Relaxed structures from a DFT study of N on O's site next to N on O's site in InGaZnO4 (P2/m); Ga and Zn ordered in rows

They can include metastable forms, forms that only their symmetry keeps from distorting, and reference structures, such as a clean host or a free molecule. Many lattices were held, and may come from another functional. Learned potentials proposed many of the starting structures, and made any amorphous part.

A supercell with the defect (12 Ga, 12 In, 2 N, 46 O and 12 Zn atoms, charge -1, net moment 1 μB), relaxed in r2SCAN:
84
Lattice="1.6403 4.7527 -8.5799 1.5974 -6.6892 -8.6074 -9.9304 5.6838 -0.0275" pbc="T T T"
O -0.135 -0.087 -16.974
O -4.988 2.825 -16.843
O -1.752 0.889 -14.99
O -6.632 3.784 -14.925
Ga -5.013 2.793 -14.724
Zn -0.065 -0.035 -14.618
O -3.37 -0.037 -12.785
O -5.063 2.786 -12.774
O -6.717 5.641 -12.758
O 1.596 -2.869 -12.643
O -0.028 -0.018 -12.631
O -1.63 2.83 -12.644
In -3.354 3.775 -11.722
In -0.064 -1.933 -11.616
In -5.026 0.907 -11.636
In -1.703 0.921 -11.641
In 1.612 0.93 -11.592
In -6.682 3.754 -11.641
O -3.363 1.883 -10.671
O -5.013 4.711 -10.658
O -0.107 -3.859 -10.628
O -5.026 -1.007 -10.565
O -1.743 -0.987 -10.617
O -6.651 7.553 -10.63
O 1.598 -0.98 -10.482
O -6.701 1.862 -10.541
O -0.034 1.881 -10.488
O -1.699 4.741 -10.531
Zn -3.407 1.829 -8.674
Zn -4.986 4.688 -8.674
Zn -0.074 -3.827 -8.646
Zn -8.32 -0.987 -8.644
Zn -1.74 -0.976 -8.622
Ga -5.034 -0.937 -8.596
Ga -6.641 1.834 -8.578
Ga -1.693 4.727 -8.587
Zn -6.617 7.583 -8.647
Ga -3.343 7.567 -8.608
Ga 1.603 -0.973 -8.539
Ga -0.037 1.886 -8.544
N -3.417 -1.978 -8.402
O -6.714 3.739 -8.371
O -0.071 3.774 -8.369
O -8.345 6.6 -8.392
O -0.011 -1.888 -8.251
N -5.05 0.906 -8.255
O -8.297 0.956 -8.27
O -3.278 3.785 -8.255
O -4.929 6.621 -8.257
O -1.644 0.971 -8.242
O -0.037 1.882 -6.41
O -8.354 4.712 -6.435
O -1.695 4.736 -6.41
O -0.018 -3.792 -6.31
O -5.024 -1.095 -6.291
O -1.623 -0.932 -6.276
O -6.768 1.876 -6.301
O -4.918 4.758 -6.307
O -6.577 7.594 -6.329
Zn -4.995 0.922 -6.187
O -3.225 1.941 -6.185
Ga -0.017 -1.913 -6.101
Ga -8.329 0.92 -6.132
Ga -1.647 0.957 -6.108
Zn -6.64 3.791 -6.064
Ga -3.295 3.802 -6.121
Ga -4.953 6.643 -6.123
Zn -3.313 -1.939 -6.035
Zn -0.007 3.812 -6.012
Zn -8.282 6.635 -6.036
O -0.012 -1.923 -4.154
O -1.629 0.927 -4.151
O -3.311 3.832 -4.162
O -4.965 0.932 -4.14
O -6.622 3.809 -4.079
O -8.27 6.648 -4.063
In -6.642 1.864 -3.138
In -3.325 1.885 -3.118
In -8.285 4.727 -3.054
In -4.974 4.745 -3.069
In -1.661 -0.964 -3.019
In -0.009 1.903 -3.012
O -0.017 -0.02 -1.996
O -4.979 2.814 -1.976

A supercell with the defect (12 Ga, 12 In, 2 N, 46 O and 12 Zn atoms, charge -1, net moment 1 μB), relaxed in HSE06:
84
Lattice="1.6403 4.7527 -8.5799 1.5974 -6.6892 -8.6074 -9.9304 5.6838 -0.0275" pbc="T T T"
O -0.14 -0.092 -16.98
O -4.988 2.827 -16.852
O -1.757 0.899 -14.997
O -6.623 3.79 -14.918
Ga -5.005 2.798 -14.717
Zn -0.068 -0.03 -14.612
O -3.366 -0.034 -12.779
O -5.058 2.791 -12.767
O -6.718 5.64 -12.75
O 1.596 -2.867 -12.636
O -0.032 -0.014 -12.62
O -1.631 2.831 -12.602
In -3.356 3.777 -11.702
In -0.065 -1.934 -11.622
In -5.026 0.909 -11.641
In -1.704 0.918 -11.624
In 1.611 0.93 -11.596
In -6.682 3.755 -11.645
O -3.369 1.879 -10.677
O -5.018 4.712 -10.666
O -0.104 -3.86 -10.644
O -5.027 -1.004 -10.579
O -1.741 -0.992 -10.631
O -6.701 1.864 -10.555
O -6.652 7.554 -10.645
O 1.599 -0.98 -10.491
O -0.027 1.879 -10.488
O -1.694 4.744 -10.528
Zn -0.071 -3.828 -8.657
Zn -3.411 1.83 -8.672
Zn -4.989 4.691 -8.679
Zn -6.619 7.585 -8.657
Zn -8.321 -0.985 -8.649
Zn -1.73 -0.974 -8.625
Ga 1.601 -0.978 -8.55
Ga -5.045 -0.933 -8.609
Ga -6.643 1.831 -8.595
Ga -1.696 4.725 -8.588
Ga -3.346 7.557 -8.621
N -3.427 -1.985 -8.456
Ga -0.039 1.881 -8.548
O 1.579 0.908 -8.366
O -6.722 3.733 -8.376
O -0.079 3.768 -8.371
O -0.003 -1.89 -8.257
N -5.063 0.902 -8.264
O -8.292 0.96 -8.274
O -3.276 3.793 -8.259
O -4.927 6.625 -8.264
O -1.639 0.972 -8.249
O -0.044 1.877 -6.403
O -8.36 4.707 -6.428
O -1.701 4.736 -6.401
O -0.01 -3.787 -6.299
O -5.02 -1.107 -6.3
O -1.623 -0.933 -6.279
O -6.771 1.873 -6.284
O -4.91 4.768 -6.299
O -6.569 7.602 -6.319
Zn -4.998 0.916 -6.192
O -3.215 1.947 -6.189
Ga -0.016 -1.911 -6.092
Ga -8.324 0.925 -6.124
Ga -1.647 0.956 -6.1
Zn -6.64 3.79 -6.058
Ga -3.293 3.803 -6.113
Ga -4.948 6.651 -6.116
Zn -3.315 -1.941 -5.978
Zn -0.007 3.813 -6.008
Zn -8.281 6.634 -6.033
O -3.313 3.826 -4.157
O -0.018 -1.92 -4.146
O -4.962 0.924 -4.125
O -1.634 0.922 -4.145
O -6.62 3.81 -4.069
O -8.271 6.649 -4.055
In -6.641 1.863 -3.144
In -3.326 1.882 -3.117
In -8.284 4.727 -3.056
In -4.973 4.746 -3.073
In -1.659 -0.962 -3.004
In -0.009 1.903 -3.019
O -0.015 -0.017 -2.006
O -4.977 2.812 -1.986

A supercell with the defect (12 Ga, 12 In, 2 N, 46 O and 12 Zn atoms, charge -1, net moment 1 μB), relaxed in PBEsol:
84
Lattice="1.6403 4.7527 -8.5799 1.5974 -6.6892 -8.6074 -9.9304 5.6838 -0.0275" pbc="T T T"
O -0.135 -0.089 -16.972
O -4.984 2.832 -16.833
O -1.747 0.835 -14.923
O -6.648 3.785 -14.927
Ga -5.026 2.804 -14.724
Zn -0.049 -0.05 -14.62
O -3.393 -0.057 -12.776
O -5.071 2.781 -12.77
O -6.693 5.651 -12.761
O -1.653 2.828 -12.717
O 1.606 -2.871 -12.635
O -0.005 -0.026 -12.636
In -1.704 0.922 -11.694
In -3.353 3.77 -11.748
In -0.061 -1.933 -11.615
In -5.029 0.9 -11.647
In 1.616 0.932 -11.589
In -6.676 3.756 -11.634
O -3.359 1.875 -10.672
O -5.001 4.705 -10.656
O -0.1 -3.851 -10.614
O -5.036 -1.002 -10.552
O -1.734 -0.972 -10.63
O -6.653 7.556 -10.614
O 1.607 -0.978 -10.484
O -6.686 1.854 -10.53
O -0.052 1.888 -10.515
O -1.703 4.727 -10.549
Zn -8.322 -0.994 -8.658
Zn -3.391 1.829 -8.682
Zn -4.979 4.7 -8.672
Ga -3.38 -3.834 -8.612
Zn -0.076 -3.822 -8.634
Ga -4.991 -0.978 -8.586
Zn -1.768 -0.99 -8.642
Ga -6.651 1.84 -8.572
Ga -0.047 1.886 -8.567
Ga -1.696 4.725 -8.599
Zn -6.617 7.588 -8.632
Ga 1.602 -0.97 -8.542
O 1.579 0.923 -8.369
O -6.708 3.744 -8.38
O -0.073 3.773 -8.374
N -3.401 -1.974 -8.267
O -8.298 0.947 -8.273
N -5.04 0.895 -8.263
O -3.28 3.779 -8.26
O -4.925 6.63 -8.252
O -0.017 -1.88 -8.249
O -1.646 0.963 -8.244
O -6.741 1.872 -6.351
O -0.04 1.887 -6.414
O -8.339 4.712 -6.44
O -1.695 4.722 -6.411
O -0.007 -3.791 -6.319
O -5.063 -1.024 -6.256
O -4.926 4.743 -6.319
O -6.581 7.6 -6.329
Zn -3.331 -1.944 -6.154
O -1.601 -0.918 -6.23
Zn -4.987 0.938 -6.156
O -3.246 1.931 -6.212
Ga -0.012 -1.906 -6.105
Ga -8.32 0.92 -6.133
Ga -1.645 0.958 -6.109
Ga -3.298 3.8 -6.114
Ga -4.959 6.629 -6.118
Zn -6.641 3.791 -6.05
Zn -0.012 3.808 -6.005
Zn -8.29 6.639 -6.039
O 0.002 -1.93 -4.153
O -3.313 3.824 -4.157
O -4.969 0.95 -4.139
O -1.641 0.952 -4.148
O -6.621 3.803 -4.072
O -8.279 6.645 -4.067
In -1.672 -0.967 -3.072
In -6.64 1.868 -3.105
In -3.325 1.889 -3.091
In -0.009 1.902 -3.003
In -8.288 4.728 -3.047
In -4.975 4.742 -3.041
O -0.033 -0.026 -2.005
O -4.978 2.817 -1.962

A supercell with the defect (12 Ga, 12 In, 2 N, 46 O and 12 Zn atoms, charge -1, net moment 1 μB), relaxed in RPBE:
84
Lattice="1.6403 4.7527 -8.5799 1.5974 -6.6892 -8.6074 -9.9304 5.6838 -0.0275" pbc="T T T"
O -0.137 -0.089 -16.973
O -4.982 2.833 -16.835
O -1.749 0.836 -14.914
O -6.649 3.786 -14.925
Ga -5.027 2.803 -14.723
Zn -0.046 -0.05 -14.626
O -3.396 -0.059 -12.777
O -5.078 2.776 -12.771
O -6.696 5.65 -12.76
O -1.647 2.829 -12.722
O 1.605 -2.873 -12.635
O -0.001 -0.028 -12.641
In -3.354 3.769 -11.762
In -1.704 0.921 -11.703
In -0.061 -1.932 -11.612
In -5.029 0.899 -11.641
In 1.616 0.933 -11.586
In -6.677 3.755 -11.629
O -3.357 1.879 -10.674
O -4.998 4.703 -10.656
O -0.104 -3.853 -10.611
O -1.736 -0.968 -10.626
O -1.708 4.727 -10.553
O -6.652 7.555 -10.61
O -5.037 -1.005 -10.549
O 1.606 -0.979 -10.482
O -6.685 1.852 -10.524
O -0.056 1.886 -10.516
Zn -8.322 -0.993 -8.654
Zn -3.393 1.825 -8.687
Zn -4.978 4.695 -8.674
Ga -3.382 -3.833 -8.614
Zn -0.081 -3.819 -8.631
Ga -4.99 -0.977 -8.586
Zn -1.772 -0.988 -8.639
Ga -6.65 1.836 -8.569
Ga -0.047 1.888 -8.57
Ga -1.698 4.724 -8.605
Zn -6.615 7.587 -8.629
Ga 1.601 -0.969 -8.542
O 1.581 0.925 -8.376
O -6.708 3.743 -8.382
O -0.072 3.775 -8.382
N -3.405 -1.976 -8.273
O -0.02 -1.875 -8.256
N -5.041 0.891 -8.268
O -8.3 0.95 -8.279
O -3.278 3.773 -8.264
O -4.923 6.626 -8.257
O -1.647 0.965 -8.247
O -0.037 1.889 -6.412
O -8.34 4.714 -6.435
O -1.693 4.721 -6.411
O -0.007 -3.789 -6.317
O -6.741 1.871 -6.343
O -4.925 4.741 -6.319
O -6.581 7.598 -6.327
Zn -3.327 -1.943 -6.158
O -5.062 -1.025 -6.234
O -1.602 -0.917 -6.227
Zn -4.985 0.94 -6.16
O -3.246 1.93 -6.203
Ga -0.012 -1.904 -6.102
Ga -8.322 0.92 -6.13
Ga -1.643 0.96 -6.109
Zn -6.639 3.793 -6.053
Ga -3.296 3.8 -6.115
Ga -4.96 6.627 -6.118
Zn -0.01 3.809 -6.004
Zn -8.288 6.641 -6.037
O 0.004 -1.931 -4.152
O -3.311 3.829 -4.159
O -4.97 0.956 -4.144
O -1.635 0.953 -4.149
O -6.621 3.804 -4.075
O -8.279 6.646 -4.066
In -1.672 -0.966 -3.069
In -6.641 1.868 -3.106
In -3.325 1.89 -3.096
In -0.009 1.902 -2.997
In -8.288 4.727 -3.046
In -4.974 4.741 -3.038
O -0.033 -0.029 -1.999
O -4.979 2.815 -1.961
